Relaxed structures from a DFT study of O at the Σ7 (0001) twist grain boundary in hcp Ru

They can include metastable forms and reference structures, such as a clean host or a free molecule. Learned potentials proposed many of the starting structures, and made any amorphous part.

A periodic cell (ORu252), relaxed in r2SCAN with the first 42 atoms held:
253
Lattice="12.3917 0 0 -6.1959 10.7316 0 0 0 25.8435" pbc="T T T"
Ru 8.261 0 1.094
Ru 2.065 3.577 1.094
Ru -4.131 7.154 1.094
Ru 5.596 0.525 1.155
Ru 2.943 1.006 1.155
Ru 0.365 1.547 1.186
Ru 10.049 2.046 1.155
Ru 7.354 2.487 1.186
Ru 4.674 3.119 1.186
Ru -0.6 4.102 1.155
Ru 9.139 4.584 1.155
Ru 6.561 5.124 1.186
Ru 3.853 5.623 1.155
Ru 1.158 6.065 1.186
Ru -1.523 6.697 1.186
Ru 5.596 7.679 1.155
Ru 2.943 8.161 1.155
Ru 0.365 8.702 1.186
Ru -2.343 9.2 1.155
Ru -5.039 9.642 1.186
Ru 4.674 10.274 1.186
Ru 4.131 0 24.749
Ru 6.796 0.525 24.688
Ru 9.449 1.006 24.688
Ru -0.365 1.547 24.658
Ru 2.343 2.046 24.688
Ru 5.038 2.487 24.658
Ru 7.718 3.119 24.658
Ru -2.065 3.577 24.749
Ru 0.6 4.102 24.688
Ru 3.253 4.584 24.688
Ru 5.831 5.124 24.658
Ru 8.539 5.623 24.688
Ru -1.158 6.065 24.658
Ru 1.522 6.697 24.658
Ru 4.131 7.154 24.749
Ru 6.796 7.679 24.688
Ru -2.943 8.161 24.688
Ru -0.365 8.702 24.658
Ru 2.343 9.2 24.688
Ru 5.038 9.642 24.658
Ru -4.674 10.274 24.658
Ru 4.139 0.007 3.292
Ru 1.492 0.5 3.251
Ru 11.226 1.045 3.252
Ru 8.571 1.533 3.254
Ru 5.888 2.05 3.252
Ru 3.242 2.558 3.252
Ru 0.598 3.082 3.253
Ru -2.058 3.583 3.295
Ru 7.688 4.076 3.252
Ru 5.031 4.622 3.251
Ru 2.374 5.111 3.253
Ru -0.308 5.625 3.252
Ru -2.953 6.133 3.251
Ru 6.795 6.658 3.251
Ru 4.136 7.159 3.295
Ru 1.492 7.654 3.252
Ru -1.163 8.199 3.251
Ru -3.822 8.687 3.25
Ru 5.886 9.203 3.251
Ru 3.242 9.711 3.253
Ru 0.599 10.236 3.253
Ru 8.277 0.011 5.361
Ru 5.622 0.521 5.374
Ru 2.968 1.036 5.37
Ru 0.314 1.546 5.382
Ru 10.043 2.057 5.378
Ru 7.389 2.56 5.389
Ru 4.732 3.084 5.383
Ru 2.079 3.589 5.358
Ru -0.578 4.097 5.376
Ru 9.164 4.608 5.374
Ru 6.512 5.119 5.384
Ru 3.848 5.633 5.376
Ru 1.192 6.138 5.387
Ru -1.463 6.66 5.381
Ru -4.116 7.163 5.357
Ru 5.617 7.672 5.368
Ru 2.966 8.187 5.375
Ru 0.318 8.699 5.384
Ru -2.344 9.211 5.369
Ru -5.006 9.715 5.38
Ru 4.73 10.238 5.385
Ru 4.155 0.027 7.53
Ru 1.5 0.533 7.51
Ru 11.233 1.043 7.524
Ru 8.579 1.545 7.541
Ru 5.918 2.064 7.524
Ru 3.264 2.576 7.53
Ru 0.609 3.088 7.532
Ru 7.697 4.099 7.523
Ru 5.039 4.622 7.523
Ru 2.382 5.125 7.536
Ru -0.28 5.638 7.523
Ru -2.927 6.144 7.527
Ru 6.805 6.659 7.523
Ru 4.147 7.171 7.55
Ru 1.501 7.676 7.526
Ru -1.15 8.196 7.518
Ru -3.808 8.702 7.518
Ru 5.91 9.213 7.513
Ru 3.262 9.725 7.535
Ru 0.615 10.238 7.535
Ru -2.045 3.59 7.554
Ru 8.288 0.015 9.624
Ru 2.993 1.054 9.646
Ru 2.088 3.595 9.616
Ru -4.104 7.154 9.597
Ru 5.625 7.67 9.639
Ru -2.299 9.239 9.612
Ru -5.003 9.737 9.6
Ru 5.639 0.528 9.652
Ru 0.335 1.56 9.652
Ru 10.052 2.064 9.671
Ru 7.398 2.562 9.667
Ru 4.733 3.102 9.655
Ru -0.571 4.102 9.663
Ru 9.184 4.622 9.654
Ru 6.537 5.126 9.656
Ru 3.854 5.647 9.664
Ru 1.199 6.137 9.664
Ru -1.457 6.686 9.651
Ru 2.988 8.201 9.665
Ru 0.341 8.707 9.665
Ru 4.735 10.256 9.661
Ru -3.843 8.704 11.585
Ru 1.541 0.503 11.692
Ru 11.263 1.097 11.749
Ru 5.864 2.056 11.729
Ru 7.743 4.066 11.735
Ru 5.066 4.682 11.729
Ru -0.33 5.641 11.724
Ru 6.815 6.61 11.742
Ru 1.55 7.631 11.74
Ru -1.145 8.268 11.735
Ru 5.897 9.227 11.665
Ru 4.188 0.053 11.779
Ru 8.566 1.546 11.765
Ru 3.277 2.595 11.765
Ru 0.614 3.075 11.763
Ru -2.041 3.593 11.832
Ru 2.373 5.13 11.761
Ru -2.902 6.156 11.753
Ru 4.154 7.167 11.821
Ru 3.289 9.752 11.781
Ru 0.622 10.229 11.77
O -4.428 8.662 13.448
Ru 2.044 3.556 14.014
Ru 2.063 10.717 14.019
Ru 10.831 0.44 14.141
Ru 1.129 1.068 14.087
Ru 3.837 1.546 14.076
Ru 6.536 1.994 14.118
Ru 9.107 2.56 14.087
Ru -0.61 3.009 14.074
Ru 4.657 4.044 14.111
Ru 7.306 4.584 14.138
Ru -2.364 5.069 14.1
Ru 0.327 5.587 14.113
Ru 2.918 6.139 14.08
Ru 5.558 6.604 14.061
Ru 8.286 6.87 14.077
Ru -1.511 7.574 14.108
Ru 1.099 8.222 14.11
Ru 3.798 8.674 14.11
Ru -3.091 9.86 14.101
Ru -0.6 10.2 14.094
Ru 6.26 9.245 14.164
Ru 6.768 0.484 16.2
Ru 9.399 1.018 16.2
Ru -0.334 1.515 16.191
Ru 2.342 2.032 16.173
Ru 5.002 2.53 16.184
Ru 7.653 3.048 16.201
Ru 10.309 3.545 16.231
Ru 0.567 4.053 16.181
Ru 3.211 4.59 16.179
Ru 5.852 5.098 16.191
Ru 8.536 5.58 16.214
Ru -1.193 6.088 16.191
Ru 1.455 6.642 16.176
Ru 4.104 7.138 16.232
Ru 6.751 7.636 16.195
Ru -2.979 8.151 16.177
Ru -0.344 8.669 16.197
Ru 2.32 9.185 16.193
Ru -4.741 10.216 16.184
Ru -2.081 10.724 16.246
Ru 4.954 9.689 16.256
Ru 10.889 0.503 18.338
Ru 1.16 1.007 18.311
Ru 3.813 1.524 18.314
Ru 6.473 2.029 18.328
Ru 9.129 2.54 18.324
Ru -0.608 3.052 18.314
Ru 2.044 3.561 18.288
Ru 4.693 4.069 18.321
Ru 7.345 4.583 18.335
Ru -2.376 5.086 18.319
Ru 0.283 5.603 18.32
Ru 2.927 6.115 18.308
Ru 5.585 6.631 18.306
Ru 8.24 7.138 18.295
Ru -1.505 7.641 18.308
Ru 1.151 8.162 18.324
Ru 3.797 8.661 18.329
Ru 6.476 9.183 18.323
Ru -3.266 9.692 18.308
Ru -0.609 10.206 18.321
Ru 2.041 10.716 18.303
Ru 6.772 0.499 20.471
Ru 9.424 1.013 20.473
Ru -0.31 1.523 20.461
Ru 2.346 2.036 20.467
Ru 5.003 2.541 20.46
Ru 7.66 3.061 20.462
Ru 10.314 3.566 20.488
Ru 0.579 4.077 20.468
Ru 3.228 4.59 20.468
Ru 5.877 5.102 20.463
Ru 8.545 5.613 20.467
Ru -1.189 6.118 20.461
Ru 1.465 6.638 20.459
Ru 4.116 7.142 20.486
Ru 6.774 7.654 20.469
Ru -2.967 8.167 20.467
Ru -0.317 8.675 20.46
Ru 2.343 9.19 20.473
Ru 5.003 9.694 20.46
Ru -4.731 10.217 20.457
Ru -2.079 10.723 20.483
Ru 2.057 3.571 22.549
Ru 8.254 7.148 22.55
Ru 10.899 0.489 22.594
Ru 1.164 1.033 22.593
Ru 3.819 1.521 22.592
Ru 6.502 2.038 22.593
Ru 9.148 2.545 22.594
Ru -0.598 3.07 22.591
Ru 4.702 4.067 22.593
Ru 7.359 4.612 22.594
Ru -2.376 5.098 22.591
Ru 0.308 5.615 22.592
Ru 2.952 6.122 22.591
Ru 5.597 6.648 22.59
Ru -1.494 7.644 22.59
Ru 1.162 8.187 22.593
Ru 3.82 8.675 22.594
Ru 6.503 9.192 22.591
Ru -3.244 9.7 22.59
Ru -0.6 10.225 22.592
Ru 2.056 10.726 22.553

A periodic cell (ORu252), relaxed in r2SCAN with the first 42 atoms held:
253
Lattice="12.3917 0 0 -6.1959 10.7316 0 0 0 25.8435" pbc="T T T"
Ru 8.261 0 1.094
Ru 2.065 3.577 1.094
Ru -4.131 7.154 1.094
Ru 5.596 0.525 1.155
Ru 2.943 1.006 1.155
Ru 0.365 1.547 1.186
Ru 10.049 2.046 1.155
Ru 7.354 2.487 1.186
Ru 4.674 3.119 1.186
Ru -0.6 4.102 1.155
Ru 9.139 4.584 1.155
Ru 6.561 5.124 1.186
Ru 3.853 5.623 1.155
Ru 1.158 6.065 1.186
Ru -1.523 6.697 1.186
Ru 5.596 7.679 1.155
Ru 2.943 8.161 1.155
Ru 0.365 8.702 1.186
Ru -2.343 9.2 1.155
Ru -5.039 9.642 1.186
Ru 4.674 10.274 1.186
Ru 4.131 0 24.749
Ru 6.796 0.525 24.688
Ru 9.449 1.006 24.688
Ru -0.365 1.547 24.658
Ru 2.343 2.046 24.688
Ru 5.038 2.487 24.658
Ru 7.718 3.119 24.658
Ru -2.065 3.577 24.749
Ru 0.6 4.102 24.688
Ru 3.253 4.584 24.688
Ru 5.831 5.124 24.658
Ru 8.539 5.623 24.688
Ru -1.158 6.065 24.658
Ru 1.522 6.697 24.658
Ru 4.131 7.154 24.749
Ru 6.796 7.679 24.688
Ru -2.943 8.161 24.688
Ru -0.365 8.702 24.658
Ru 2.343 9.2 24.688
Ru 5.038 9.642 24.658
Ru -4.674 10.274 24.658
Ru 11.22 1.04 3.249
Ru 5.881 2.044 3.249
Ru 7.682 4.072 3.249
Ru 1.485 7.65 3.248
Ru -1.171 8.195 3.249
Ru 5.88 9.199 3.249
Ru 4.13 0 3.292
Ru 1.485 0.494 3.25
Ru 8.563 1.527 3.251
Ru 3.236 2.552 3.25
Ru 0.591 3.077 3.251
Ru -2.066 3.578 3.292
Ru 5.026 4.618 3.251
Ru 2.368 5.105 3.251
Ru -0.316 5.622 3.25
Ru -2.961 6.129 3.251
Ru 6.787 6.655 3.25
Ru 4.131 7.156 3.292
Ru -3.828 8.681 3.251
Ru 3.236 9.707 3.25
Ru 0.592 10.231 3.251
Ru 2.066 3.578 5.35
Ru 8.262 0.001 5.355
Ru 5.607 0.51 5.37
Ru 2.956 1.022 5.37
Ru 0.3 1.533 5.379
Ru 10.029 2.047 5.37
Ru 7.375 2.55 5.384
Ru 4.719 3.071 5.378
Ru -0.593 4.085 5.37
Ru 9.148 4.601 5.372
Ru 6.502 5.112 5.381
Ru 3.834 5.627 5.37
Ru 1.178 6.13 5.379
Ru -1.481 6.653 5.381
Ru -4.13 7.155 5.357
Ru 5.606 7.665 5.372
Ru 2.953 8.179 5.37
Ru 0.301 8.69 5.384
Ru -2.361 9.201 5.372
Ru -5.02 9.701 5.382
Ru 4.716 10.225 5.384
Ru 1.478 0.502 7.499
Ru 11.209 1.025 7.515
Ru 8.557 1.529 7.531
Ru 5.9 2.044 7.515
Ru 3.246 2.553 7.52
Ru 0.585 3.069 7.521
Ru 10.318 3.58 7.541
Ru 7.675 4.085 7.519
Ru 5.022 4.609 7.499
Ru 2.363 5.115 7.52
Ru -0.306 5.625 7.499
Ru -2.957 6.134 7.532
Ru 6.788 6.65 7.532
Ru 4.134 7.162 7.54
Ru 1.476 7.668 7.515
Ru -1.179 8.185 7.519
Ru -3.833 8.684 7.532
Ru 5.893 9.199 7.519
Ru 3.24 9.713 7.531
Ru 0.593 10.226 7.531
Ru -2.063 10.726 7.541
Ru 8.261 0.002 9.619
Ru 5.606 0.501 9.649
Ru 2.955 1 9.628
Ru 0.307 1.514 9.623
Ru 10.021 2.051 9.648
Ru 4.732 3.089 9.623
Ru 2.066 3.579 9.582
Ru -0.613 4.099 9.628
Ru 6.512 5.115 9.649
Ru 3.855 5.638 9.627
Ru 1.156 6.134 9.623
Ru -1.489 6.662 9.649
Ru -4.131 7.156 9.62
Ru 2.96 8.185 9.648
Ru -5.024 9.691 9.648
Ru 7.379 2.537 9.657
Ru 9.149 4.604 9.66
Ru 5.607 7.664 9.66
Ru 0.311 8.702 9.657
Ru -2.364 9.201 9.659
Ru 4.702 10.229 9.657
Ru 1.504 0.451 11.727
Ru 11.23 1.072 11.719
Ru 5.851 2.039 11.719
Ru 3.376 2.436 11.654
Ru 0.42 3.017 11.654
Ru 7.7 4.039 11.73
Ru 5.054 4.659 11.728
Ru 2.399 5.285 11.653
Ru -0.365 5.63 11.729
Ru 1.507 7.627 11.719
Ru -1.151 8.23 11.73
Ru 5.842 9.202 11.731
Ru 8.551 1.529 11.766
Ru -2.068 3.592 11.842
Ru -2.941 6.15 11.764
Ru 6.793 6.63 11.763
Ru 4.144 7.151 11.841
Ru -3.854 8.69 11.763
Ru 3.243 9.718 11.766
Ru 0.596 10.222 11.766
Ru -2.076 10.724 11.842
O 2.065 3.579 12.465
Ru 8.261 7.152 14.018
Ru 2.065 10.73 14.014
Ru 10.874 0.458 14.111
Ru 1.164 1.052 14.142
Ru 3.854 1.526 14.11
Ru 6.555 2.03 14.112
Ru 9.138 2.568 14.08
Ru -0.604 3.049 14.11
Ru 4.699 4.056 14.143
Ru 7.346 4.662 14.114
Ru -2.337 5.108 14.077
Ru 0.331 5.615 14.143
Ru 2.945 6.148 14.11
Ru 5.592 6.619 14.077
Ru -1.519 7.603 14.114
Ru 1.157 8.235 14.112
Ru 3.853 8.685 14.08
Ru 6.563 9.188 14.114
Ru -3.257 9.728 14.077
Ru -0.601 10.202 14.079
Ru 2.065 3.575 14.372
Ru 6.787 0.5 16.183
Ru 9.433 1.023 16.182
Ru -0.317 1.529 16.198
Ru 5.028 2.535 16.198
Ru 7.679 3.079 16.182
Ru 10.323 3.576 16.231
Ru 5.888 5.112 16.198
Ru 8.567 5.627 16.18
Ru -1.177 6.117 16.197
Ru 1.484 6.661 16.198
Ru 4.133 7.155 16.231
Ru 6.787 7.651 16.181
Ru -2.962 8.18 16.18
Ru -0.312 8.684 16.182
Ru 2.367 9.203 16.182
Ru 5.025 9.694 16.181
Ru -4.711 10.228 16.197
Ru -2.064 10.727 16.232
Ru 2.375 1.999 16.258
Ru 0.546 4.095 16.258
Ru 3.276 4.631 16.257
Ru 10.909 0.503 18.326
Ru 1.166 1.018 18.341
Ru 3.845 1.523 18.331
Ru 6.498 2.04 18.326
Ru 9.145 2.551 18.31
Ru -0.603 3.058 18.332
Ru 2.065 3.575 18.326
Ru 4.728 4.076 18.342
Ru 7.376 4.603 18.322
Ru -2.364 5.108 18.315
Ru 0.299 5.632 18.342
Ru 2.951 6.143 18.331
Ru 5.606 6.644 18.315
Ru 8.261 7.152 18.291
Ru -1.482 7.661 18.322
Ru 1.177 8.183 18.326
Ru 3.833 8.686 18.311
Ru 6.495 9.193 18.322
Ru -3.244 9.704 18.314
Ru -0.589 10.218 18.311
Ru 2.065 10.73 18.291
Ru 6.788 0.506 20.47
Ru 9.437 1.022 20.471
Ru -0.305 1.53 20.472
Ru 2.362 2.041 20.476
Ru 5.022 2.546 20.472
Ru 7.676 3.07 20.459
Ru 10.323 3.577 20.49
Ru 0.587 4.086 20.476
Ru 3.246 4.601 20.477
Ru 5.898 5.111 20.464
Ru 8.557 5.623 20.468
Ru -1.18 6.128 20.464
Ru 1.478 6.652 20.472
Ru 4.133 7.155 20.49
Ru 6.788 7.662 20.468
Ru -2.954 8.175 20.469
Ru -0.302 8.688 20.459
Ru 2.363 9.201 20.471
Ru 5.018 9.702 20.459
Ru -4.718 10.221 20.464
Ru -2.065 10.727 20.49
Ru 10.903 0.492 22.595
Ru 1.169 1.037 22.595
Ru 3.827 1.524 22.594
Ru 6.512 2.041 22.594
Ru 9.154 2.55 22.593
Ru -0.594 3.075 22.594
Ru 2.064 3.576 22.556
Ru 4.711 4.071 22.595
Ru 7.367 4.615 22.594
Ru -2.37 5.104 22.593
Ru 0.313 5.62 22.595
Ru 2.959 6.129 22.594
Ru 5.605 6.652 22.593
Ru 8.26 7.153 22.552
Ru -1.487 7.649 22.594
Ru 1.17 8.195 22.595
Ru 3.827 8.681 22.593
Ru 6.509 9.196 22.594
Ru -3.238 9.704 22.593
Ru -0.592 10.229 22.593
Ru 2.064 10.73 22.551

A periodic cell (ORu252), relaxed in r2SCAN with the first 42 atoms held:
253
Lattice="12.3917 0 0 -6.1959 10.7316 0 0 0 25.8435" pbc="T T T"
Ru 8.261 0 1.094
Ru 2.065 3.577 1.094
Ru -4.131 7.154 1.094
Ru 5.596 0.525 1.155
Ru 2.943 1.006 1.155
Ru 0.365 1.547 1.186
Ru 10.049 2.046 1.155
Ru 7.354 2.487 1.186
Ru 4.674 3.119 1.186
Ru -0.6 4.102 1.155
Ru 9.139 4.584 1.155
Ru 6.561 5.124 1.186
Ru 3.853 5.623 1.155
Ru 1.158 6.065 1.186
Ru -1.523 6.697 1.186
Ru 5.596 7.679 1.155
Ru 2.943 8.161 1.155
Ru 0.365 8.702 1.186
Ru -2.343 9.2 1.155
Ru -5.039 9.642 1.186
Ru 4.674 10.274 1.186
Ru 4.131 0 24.749
Ru 6.796 0.525 24.688
Ru 9.449 1.006 24.688
Ru -0.365 1.547 24.658
Ru 2.343 2.046 24.688
Ru 5.038 2.487 24.658
Ru 7.718 3.119 24.658
Ru -2.065 3.577 24.749
Ru 0.6 4.102 24.688
Ru 3.253 4.584 24.688
Ru 5.831 5.124 24.658
Ru 8.539 5.623 24.688
Ru -1.158 6.065 24.658
Ru 1.522 6.697 24.658
Ru 4.131 7.154 24.749
Ru 6.796 7.679 24.688
Ru -2.943 8.161 24.688
Ru -0.365 8.702 24.658
Ru 2.343 9.2 24.688
Ru 5.038 9.642 24.658
Ru -4.674 10.274 24.658
Ru 8.561 1.527 3.247
Ru -0.318 5.621 3.246
Ru 6.783 6.653 3.246
Ru 1.484 7.65 3.249
Ru -1.174 8.196 3.25
Ru 4.126 0 3.297
Ru 1.483 0.495 3.252
Ru 11.219 1.04 3.252
Ru 5.876 2.043 3.251
Ru 3.233 2.551 3.253
Ru 0.589 3.076 3.252
Ru 10.324 3.576 3.295
Ru 7.677 4.072 3.255
Ru 5.022 4.616 3.25
Ru 2.366 5.104 3.253
Ru -2.963 6.13 3.254
Ru 4.127 7.155 3.294
Ru -3.831 8.682 3.252
Ru 5.879 9.199 3.252
Ru 3.234 9.705 3.251
Ru 0.588 10.23 3.252
Ru 5.598 0.508 5.375
Ru 2.947 1.023 5.377
Ru 0.298 1.534 5.388
Ru 10.026 2.04 5.376
Ru 7.363 2.543 5.38
Ru 4.711 3.07 5.39
Ru 2.06 3.576 5.358
Ru -0.59 4.088 5.373
Ru 9.142 4.599 5.363
Ru 6.487 5.114 5.388
Ru 3.829 5.623 5.374
Ru 1.174 6.128 5.379
Ru -1.478 6.655 5.38
Ru 8.252 7.159 5.361
Ru 5.599 7.663 5.373
Ru 2.949 8.177 5.374
Ru 0.296 8.688 5.384
Ru -2.369 9.201 5.379
Ru -5.024 9.704 5.387
Ru 4.713 10.225 5.386
Ru 2.063 10.73 5.354
Ru 1.468 0.509 7.526
Ru 11.206 1.026 7.527
Ru 8.548 1.523 7.524
Ru 5.885 2.04 7.523
Ru 3.233 2.553 7.537
Ru 0.581 3.072 7.536
Ru -2.049 3.555 7.5
Ru 7.631 4.068 7.485
Ru 5.006 4.607 7.523
Ru 2.346 5.109 7.529
Ru -0.302 5.626 7.511
Ru -2.955 6.165 7.488
Ru 6.773 6.651 7.53
Ru 4.124 7.157 7.549
Ru 1.471 7.661 7.518
Ru -1.185 8.184 7.523
Ru -3.849 8.686 7.539
Ru 5.887 9.193 7.526
Ru 3.232 9.711 7.532
Ru 0.588 10.225 7.528
Ru -2.079 10.728 7.554
Ru 9.124 4.599 9.423
Ru 8.254 0.003 9.617
Ru 2.049 3.581 9.62
Ru 3.804 5.633 9.645
Ru 1.163 6.119 9.648
Ru -1.503 6.662 9.642
Ru -4.126 7.145 9.627
Ru 5.594 0.491 9.652
Ru 2.945 1.023 9.659
Ru 0.302 1.538 9.661
Ru 10.02 2.058 9.656
Ru 7.352 2.541 9.652
Ru 4.692 3.078 9.653
Ru -0.613 4.08 9.656
Ru 6.496 5.097 9.667
Ru 5.594 7.654 9.661
Ru 2.95 8.181 9.659
Ru 0.311 8.698 9.655
Ru -2.388 9.206 9.663
Ru -5.04 9.695 9.662
Ru 4.699 10.23 9.657
O 9.073 4.624 11.371
Ru 1.503 0.477 11.729
Ru 11.232 1.043 11.726
Ru 5.777 1.987 11.706
Ru 4.959 4.665 11.709
Ru -0.341 5.636 11.708
Ru 1.499 7.618 11.725
Ru -1.146 8.268 11.701
Ru 5.821 9.17 11.733
Ru 8.55 1.524 11.761
Ru 3.243 2.559 11.761
Ru 0.594 3.066 11.768
Ru 2.308 5.113 11.767
Ru 6.775 6.643 11.761
Ru 4.129 7.149 11.826
Ru -3.911 8.715 11.781
Ru 3.241 9.736 11.763
Ru 0.601 10.223 11.769
Ru -2.089 10.73 11.829
Ru -1.894 3.434 11.979
Ru 7.365 3.931 11.984
Ru -2.866 6.418 11.974
Ru 2.082 3.575 14.025
Ru 2.082 10.717 14.028
Ru 10.883 0.464 14.122
Ru 1.171 1.072 14.126
Ru 3.865 1.534 14.078
Ru 6.569 2.037 14.105
Ru 9.141 2.554 14.116
Ru -0.569 3.026 14.12
Ru 4.709 4.053 14.124
Ru -2.309 5.104 14.134
Ru 0.369 5.6 14.109
Ru 2.954 6.143 14.078
Ru 5.605 6.612 14.093
Ru -4.14 7.176 14.077
Ru -1.524 7.592 14.113
Ru 1.16 8.234 14.112
Ru 3.864 8.684 14.072
Ru 6.568 9.181 14.119
Ru -3.238 9.727 14.09
Ru -0.588 10.207 14.081
Ru 7.382 4.681 14.223
Ru 4.145 0.003 16.226
Ru 6.798 0.502 16.183
Ru 9.441 1.022 16.195
Ru -0.298 1.523 16.202
Ru 2.381 2.049 16.186
Ru 5.039 2.538 16.185
Ru 7.693 3.077 16.215
Ru 0.611 4.083 16.201
Ru 3.249 4.601 16.182
Ru 5.884 5.12 16.219
Ru 8.589 5.641 16.243
Ru -1.148 6.112 16.194
Ru 1.495 6.66 16.178
Ru 4.139 7.156 16.226
Ru 6.786 7.659 16.205
Ru -2.943 8.186 16.197
Ru -0.298 8.693 16.192
Ru 2.378 9.202 16.181
Ru 5.033 9.692 16.188
Ru -4.696 10.232 16.188
Ru -2.05 3.567 16.252
Ru 10.92 0.503 18.33
Ru 1.189 1.024 18.325
Ru 3.843 1.531 18.311
Ru 6.502 2.041 18.326
Ru 9.158 2.551 18.324
Ru -0.577 3.064 18.32
Ru 2.077 3.575 18.296
Ru 4.721 4.078 18.328
Ru 7.382 4.606 18.338
Ru -2.345 5.105 18.331
Ru 0.314 5.621 18.331
Ru 2.96 6.13 18.308
Ru 5.606 6.649 18.324
Ru -4.125 7.165 18.309
Ru -1.467 7.66 18.325
Ru 1.186 8.181 18.321
Ru 3.841 8.685 18.31
Ru 6.504 9.202 18.329
Ru -3.233 9.713 18.316
Ru -0.583 10.223 18.311
Ru 2.072 10.728 18.296
Ru 4.137 0 20.486
Ru 6.792 0.508 20.47
Ru 9.444 1.019 20.471
Ru -0.295 1.531 20.46
Ru 2.368 2.046 20.471
Ru 5.024 2.549 20.461
Ru 7.679 3.07 20.462
Ru -2.059 3.575 20.491
Ru 0.6 4.085 20.471
Ru 3.248 4.6 20.47
Ru 5.898 5.111 20.461
Ru 8.565 5.625 20.474
Ru -1.168 6.127 20.459
Ru 1.486 6.65 20.458
Ru 4.133 7.155 20.487
Ru 6.791 7.665 20.473
Ru -2.945 8.178 20.472
Ru -0.295 8.689 20.459
Ru 2.367 9.2 20.469
Ru 5.023 9.703 20.463
Ru -4.71 10.226 20.461
Ru 10.908 0.494 22.594
Ru 1.173 1.039 22.594
Ru 3.829 1.525 22.591
Ru 6.512 2.042 22.593
Ru 9.157 2.55 22.592
Ru -0.588 3.075 22.591
Ru 2.068 3.576 22.552
Ru 4.712 4.07 22.593
Ru 7.369 4.616 22.594
Ru -2.366 5.104 22.592
Ru 0.317 5.62 22.593
Ru 2.961 6.128 22.592
Ru 5.606 6.653 22.594
Ru -4.128 7.155 22.552
Ru -1.483 7.648 22.593
Ru 1.173 8.193 22.593
Ru 3.828 8.68 22.593
Ru 6.512 9.198 22.594
Ru -3.234 9.706 22.592
Ru -0.589 10.23 22.592
Ru 2.067 10.73 22.552
